Relaxed structures from a DFT study of the reaction BH2* + H* → BH* + H2(g) (elimination from an adsorbed fragment; the group's H leaves with the other site's H) at the two atoms of one dimer (Ge-BH2 and Ge-H) on otherwise H-covered Si(001)-2×1

They can include metastable forms and reference structures, such as a clean host or a free molecule. Learned potentials proposed many of the starting structures, and made any amorphous part.

A slab (BGe2H49Si110), relaxed in r2SCAN+rVV10 with the first 64 atoms held:
162
Lattice="15.3748 0 0 0 15.3748 0 0 0 25" pbc="T T F"
H 1.922 0.789 6
H 5.766 0.789 6
H 9.609 0.789 6
H 13.453 0.789 6
H 1.922 3.055 6
H 5.766 3.055 6
H 9.609 3.055 6
H 13.453 3.055 6
H 1.922 4.633 6
H 5.766 4.633 6
H 9.609 4.633 6
H 13.453 4.633 6
H 1.922 6.899 6
H 5.766 6.899 6
H 9.609 6.899 6
H 13.453 6.899 6
H 1.922 8.476 6
H 5.766 8.476 6
H 9.609 8.476 6
H 13.453 8.476 6
H 1.922 10.742 6
H 5.766 10.742 6
H 9.609 10.742 6
H 13.453 10.742 6
H 1.922 12.32 6
H 5.766 12.32 6
H 9.609 12.32 6
H 13.453 12.32 6
H 1.922 14.586 6
H 5.766 14.586 6
H 9.609 14.586 6
H 13.453 14.586 6
Si 1.922 1.922 6.968
Si 5.766 1.922 6.968
Si 9.609 1.922 6.968
Si 13.453 1.922 6.968
Si 1.922 5.766 6.968
Si 5.766 5.766 6.968
Si 9.609 5.766 6.968
Si 13.453 5.766 6.968
Si 1.922 9.609 6.968
Si 5.766 9.609 6.968
Si 9.609 9.609 6.968
Si 13.453 9.609 6.968
Si 1.922 13.453 6.968
Si 5.766 13.453 6.968
Si 9.609 13.453 6.968
Si 13.453 13.453 6.968
Si 0 1.922 8.327
Si 3.844 1.922 8.327
Si 7.687 1.922 8.327
Si 11.531 1.922 8.327
Si 0 5.766 8.327
Si 3.844 5.766 8.327
Si 7.687 5.766 8.327
Si 11.531 5.766 8.327
Si 0 9.609 8.327
Si 3.844 9.609 8.327
Si 7.687 9.609 8.327
Si 11.531 9.609 8.327
Si 0 13.453 8.327
Si 3.844 13.453 8.327
Si 7.687 13.453 8.327
Si 11.531 13.453 8.327
Si 3.875 0.002 9.68
Si 7.654 0.001 9.68
Si 11.574 0.002 9.676
Si 15.346 0 9.682
Si 3.878 3.843 9.681
Si 7.658 3.844 9.682
Si 11.574 3.84 9.675
Si 15.351 3.842 9.68
Si 3.876 7.689 9.686
Si 7.656 7.689 9.69
Si 11.555 7.694 9.694
Si 15.34 7.688 9.686
Si 3.872 11.531 9.683
Si 7.654 11.528 9.69
Si 11.546 11.522 9.697
Si 15.339 11.531 9.683
Si 9.618 0.001 10.937
Si 9.621 3.834 10.943
Si 1.924 0 10.958
Si 1.927 3.845 10.958
Si 1.921 7.689 10.959
Si 9.602 7.696 10.984
Si 1.918 11.531 10.958
Si 9.591 11.495 10.997
Si 5.762 0.007 11.116
Si 13.459 -0.001 11.122
Si 5.766 3.847 11.121
Si 13.464 3.836 11.114
Si 5.765 7.7 11.13
Si 13.449 7.691 11.129
Si 5.76 11.533 11.122
Si 13.448 11.533 11.123
Si 9.623 13.459 12.249
Si 1.926 1.923 12.273
Si 9.617 1.916 12.262
Si 9.636 5.75 12.256
Si 1.929 5.767 12.275
Si 1.918 9.611 12.276
Si 1.924 13.453 12.274
Si 9.571 9.581 12.372
Si 5.766 1.926 12.522
Si 13.461 1.92 12.522
Si 5.755 5.771 12.519
Si 13.471 5.754 12.51
Si 5.757 9.622 12.538
Si 13.45 9.618 12.531
Si 5.758 13.463 12.512
Si 13.458 13.455 12.524
Si 7.808 5.728 13.707
Si 11.453 5.723 13.745
Si 7.803 13.502 13.713
Si 0.114 1.922 13.766
Si 3.738 1.923 13.767
Si 7.802 1.924 13.752
Si 11.428 1.911 13.755
Si 0.115 5.763 13.763
Si 3.735 5.77 13.777
Si 0.106 9.613 13.769
Si 3.727 9.61 13.772
Si 11.431 9.632 13.794
Si 0.112 13.454 13.767
Si 3.736 13.454 13.768
Si 11.425 13.461 13.755
Si 7.724 9.658 13.879
Si 0.721 0.001 14.986
Si 3.129 0.001 14.986
Si 8.408 0.013 14.972
Si 10.815 0 14.98
Si 0.721 3.844 14.986
Si 3.129 3.844 14.989
Si 8.416 3.836 14.968
Si 10.823 3.823 14.978
Si 0.709 7.687 14.983
Si 3.116 7.691 14.995
Ge 10.925 7.654 15.041
Si 0.719 11.534 14.989
Si 3.128 11.533 14.991
Si 8.4 11.636 14.984
Si 10.81 11.56 14.995
Ge 8.458 7.489 15.156
H 6.09 8.658 15.877
B 7.272 8.812 15.993
H 0.185 0.002 16.38
H 3.664 0.002 16.38
H 11.352 0 16.373
H 0.183 3.845 16.379
H 3.663 3.841 16.383
H 11.358 3.829 16.373
H 7.869 3.856 16.357
H 0.168 7.681 16.375
H 3.635 7.689 16.393
H 0.18 11.536 16.382
H 3.664 11.534 16.384
H 11.339 11.582 16.391
H 7.882 11.799 16.368
H 7.859 15.368 16.36
H 11.52 7.629 16.456
H 7.737 9.548 16.802

A slab (BGe2H47Si110), relaxed in r2SCAN+rVV10 with the first 64 atoms held:
160
Lattice="15.3748 0 0 0 15.3748 0 0 0 25" pbc="T T F"
H 1.922 0.789 6
H 5.766 0.789 6
H 9.609 0.789 6
H 13.453 0.789 6
H 1.922 3.055 6
H 5.766 3.055 6
H 9.609 3.055 6
H 13.453 3.055 6
H 1.922 4.633 6
H 5.766 4.633 6
H 9.609 4.633 6
H 13.453 4.633 6
H 1.922 6.899 6
H 5.766 6.899 6
H 9.609 6.899 6
H 13.453 6.899 6
H 1.922 8.476 6
H 5.766 8.476 6
H 9.609 8.476 6
H 13.453 8.476 6
H 1.922 10.742 6
H 5.766 10.742 6
H 9.609 10.742 6
H 13.453 10.742 6
H 1.922 12.32 6
H 5.766 12.32 6
H 9.609 12.32 6
H 13.453 12.32 6
H 1.922 14.586 6
H 5.766 14.586 6
H 9.609 14.586 6
H 13.453 14.586 6
Si 1.922 1.922 6.968
Si 5.766 1.922 6.968
Si 9.609 1.922 6.968
Si 13.453 1.922 6.968
Si 1.922 5.766 6.968
Si 5.766 5.766 6.968
Si 9.609 5.766 6.968
Si 13.453 5.766 6.968
Si 1.922 9.609 6.968
Si 5.766 9.609 6.968
Si 9.609 9.609 6.968
Si 13.453 9.609 6.968
Si 1.922 13.453 6.968
Si 5.766 13.453 6.968
Si 9.609 13.453 6.968
Si 13.453 13.453 6.968
Si 0 1.922 8.327
Si 3.844 1.922 8.327
Si 7.687 1.922 8.327
Si 11.531 1.922 8.327
Si 0 5.766 8.327
Si 3.844 5.766 8.327
Si 7.687 5.766 8.327
Si 11.531 5.766 8.327
Si 0 9.609 8.327
Si 3.844 9.609 8.327
Si 7.687 9.609 8.327
Si 11.531 9.609 8.327
Si 0 13.453 8.327
Si 3.844 13.453 8.327
Si 7.687 13.453 8.327
Si 11.531 13.453 8.327
Si 3.878 0 9.686
Si 7.653 0 9.686
Si 11.559 0 9.688
Si 15.339 0 9.687
Si 3.879 3.843 9.683
Si 7.663 3.848 9.694
Si 11.556 3.845 9.688
Si 15.347 3.842 9.68
Si 3.873 7.687 9.677
Si 7.646 7.687 9.681
Si 11.57 7.687 9.672
Si 15.348 7.687 9.679
Si 3.88 11.531 9.683
Si 7.664 11.527 9.694
Si 11.556 11.529 9.688
Si 15.348 11.533 9.68
Si 9.616 7.687 10.933
Si 1.921 0 10.958
Si 9.604 0 10.967
Si 1.923 3.842 10.957
Si 9.616 3.864 10.991
Si 1.921 7.687 10.957
Si 1.924 11.532 10.957
Si 9.616 11.511 10.991
Si 5.767 0 11.132
Si 13.447 0 11.131
Si 5.766 3.845 11.125
Si 13.454 3.829 11.112
Si 5.751 7.687 11.118
Si 13.457 7.687 11.11
Si 5.767 11.529 11.125
Si 13.455 11.546 11.111
Si 1.92 1.921 12.274
Si 9.601 1.927 12.284
Si 1.916 5.765 12.272
Si 9.587 5.814 12.298
Si 1.917 9.61 12.272
Si 9.587 9.56 12.298
Si 9.602 13.448 12.284
Si 1.921 13.453 12.274
Si 5.768 1.927 12.53
Si 13.446 1.922 12.534
Si 5.764 5.766 12.518
Si 13.464 5.757 12.495
Si 5.765 9.608 12.518
Si 13.464 9.619 12.494
Si 5.768 13.448 12.53
Si 13.446 13.453 12.534
Si 0.107 1.922 13.767
Si 3.734 1.924 13.767
Si 11.412 1.93 13.778
Si 7.793 1.955 13.783
Si 0.102 5.765 13.767
Si 3.734 5.766 13.758
Si 11.444 5.79 13.767
Si 7.772 5.922 13.783
Si 7.773 9.451 13.784
Si 0.102 9.61 13.767
Si 3.735 9.609 13.758
Si 11.445 9.586 13.767
Si 7.793 13.419 13.783
Si 11.412 13.445 13.778
Si 0.107 13.453 13.767
Si 3.734 13.451 13.767
B 7.995 7.686 14.821
Si 0.717 0 14.987
Si 3.126 0 14.985
Si 8.393 0 14.99
Si 10.803 0 14.996
Si 0.715 3.843 14.986
Si 3.124 3.848 14.983
Si 8.377 3.936 14.963
Si 10.797 3.872 14.984
Si 0.723 7.687 14.983
Si 3.131 7.687 14.976
Si 8.378 11.438 14.963
Si 0.715 11.531 14.986
Si 3.124 11.527 14.983
Si 10.798 11.504 14.984
Ge 9.992 7.686 15.226
Ge 12.3 7.689 15.337
H 7.439 7.687 15.893
H 0.181 -0.001 16.38
H 3.659 0 16.38
H 7.868 -0.001 16.388
H 11.337 0.001 16.39
H 0.178 3.846 16.379
H 3.656 3.85 16.378
H 7.878 3.898 16.371
H 11.327 3.881 16.381
H 0.207 7.687 16.384
H 3.662 7.688 16.372
H 0.178 11.529 16.379
H 3.656 11.526 16.378
H 7.879 11.476 16.372
H 11.328 11.494 16.381

A slab (BGe2H47Si110), relaxed in r2SCAN+rVV10 with the first 64 atoms held:
160
Lattice="15.3748 0 0 0 15.3748 0 0 0 25" pbc="T T F"
H 1.922 0.789 6
H 5.766 0.789 6
H 9.609 0.789 6
H 13.453 0.789 6
H 1.922 3.055 6
H 5.766 3.055 6
H 9.609 3.055 6
H 13.453 3.055 6
H 1.922 4.633 6
H 5.766 4.633 6
H 9.609 4.633 6
H 13.453 4.633 6
H 1.922 6.899 6
H 5.766 6.899 6
H 9.609 6.899 6
H 13.453 6.899 6
H 1.922 8.476 6
H 5.766 8.476 6
H 9.609 8.476 6
H 13.453 8.476 6
H 1.922 10.742 6
H 5.766 10.742 6
H 9.609 10.742 6
H 13.453 10.742 6
H 1.922 12.32 6
H 5.766 12.32 6
H 9.609 12.32 6
H 13.453 12.32 6
H 1.922 14.586 6
H 5.766 14.586 6
H 9.609 14.586 6
H 13.453 14.586 6
Si 1.922 1.922 6.968
Si 5.766 1.922 6.968
Si 9.609 1.922 6.968
Si 13.453 1.922 6.968
Si 1.922 5.766 6.968
Si 5.766 5.766 6.968
Si 9.609 5.766 6.968
Si 13.453 5.766 6.968
Si 1.922 9.609 6.968
Si 5.766 9.609 6.968
Si 9.609 9.609 6.968
Si 13.453 9.609 6.968
Si 1.922 13.453 6.968
Si 5.766 13.453 6.968
Si 9.609 13.453 6.968
Si 13.453 13.453 6.968
Si 0 1.922 8.327
Si 3.844 1.922 8.327
Si 7.687 1.922 8.327
Si 11.531 1.922 8.327
Si 0 5.766 8.327
Si 3.844 5.766 8.327
Si 7.687 5.766 8.327
Si 11.531 5.766 8.327
Si 0 9.609 8.327
Si 3.844 9.609 8.327
Si 7.687 9.609 8.327
Si 11.531 9.609 8.327
Si 0 13.453 8.327
Si 3.844 13.453 8.327
Si 7.687 13.453 8.327
Si 11.531 13.453 8.327
Si 3.876 0 9.683
Si 7.654 0 9.683
Si 11.564 0 9.683
Si 15.342 0 9.683
Si 3.873 3.841 9.678
Si 7.66 3.846 9.688
Si 11.558 3.846 9.688
Si 15.346 3.841 9.678
Si 3.879 7.688 9.686
Si 7.657 7.687 9.689
Si 11.562 7.687 9.689
Si 15.34 7.688 9.686
Si 3.876 11.531 9.684
Si 7.651 11.532 9.679
Si 11.567 11.532 9.679
Si 15.343 11.531 9.684
Si 9.609 11.536 10.942
Si 9.609 0.006 10.956
Si 1.922 3.841 10.956
Si 9.609 3.867 10.981
Si 1.922 7.686 10.959
Si 9.609 7.687 10.972
Si 1.922 11.529 10.959
Si 1.922 15.373 10.958
Si 5.761 3.832 11.112
Si 13.458 3.832 11.112
Si 5.769 7.685 11.132
Si 13.45 7.685 11.132
Si 5.766 11.53 11.125
Si 13.453 11.53 11.125
Si 5.765 15.372 11.124
Si 13.454 15.372 11.124
Si 1.922 1.92 12.273
Si 9.609 1.928 12.272
Si 1.922 5.762 12.272
Si 9.609 5.793 12.328
Si 1.922 9.608 12.275
Si 9.609 9.618 12.268
Si 1.922 13.451 12.274
Si 9.609 13.454 12.266
Si 5.766 1.918 12.525
Si 13.453 1.918 12.524
Si 5.751 5.745 12.511
Si 13.467 5.745 12.511
Si 5.77 9.613 12.533
Si 13.449 9.613 12.532
Si 5.765 13.452 12.526
Si 13.454 13.452 12.526
Si 0.109 1.919 13.766
Si 3.735 1.919 13.766
Si 7.796 1.922 13.764
Si 11.422 1.922 13.764
Si 7.755 5.735 13.782
Si 11.463 5.735 13.781
Si 0.112 5.759 13.764
Si 3.732 5.759 13.764
Si 0.108 9.608 13.77
Si 3.736 9.608 13.77
Si 7.812 9.65 13.769
Si 11.407 9.651 13.769
Si 0.11 13.451 13.768
Si 3.734 13.451 13.768
Si 7.798 13.461 13.761
Si 11.42 13.461 13.761
Si 8.406 0.004 14.982
Si 10.813 0.004 14.982
Si 0.718 3.839 14.987
Si 3.126 3.839 14.987
Si 8.406 3.827 15
Si 10.813 3.828 15
Si 0.716 7.683 14.984
Si 3.128 7.683 14.984
Si 0.718 11.53 14.989
Si 3.126 11.53 14.989
Si 8.407 11.558 15.002
Si 10.812 11.558 15.002
Si 0.718 15.373 14.986
Si 3.126 15.373 14.986
Ge 8.1 7.701 15.107
Ge 11.119 7.701 15.107
B 9.61 7.112 16.236
H 3.662 -0.001 16.38
H 0.181 3.841 16.38
H 3.663 3.842 16.38
H 7.873 3.809 16.394
H 11.347 3.809 16.393
H 0.184 7.68 16.379
H 3.66 7.681 16.379
H 0.182 11.531 16.382
H 3.661 11.532 16.383
H 7.858 11.551 16.39
H 11.362 11.551 16.39
H 0.182 15.373 16.38
H 7.868 15.372 16.375
H 11.35 15.373 16.375
H 9.61 6.141 16.922
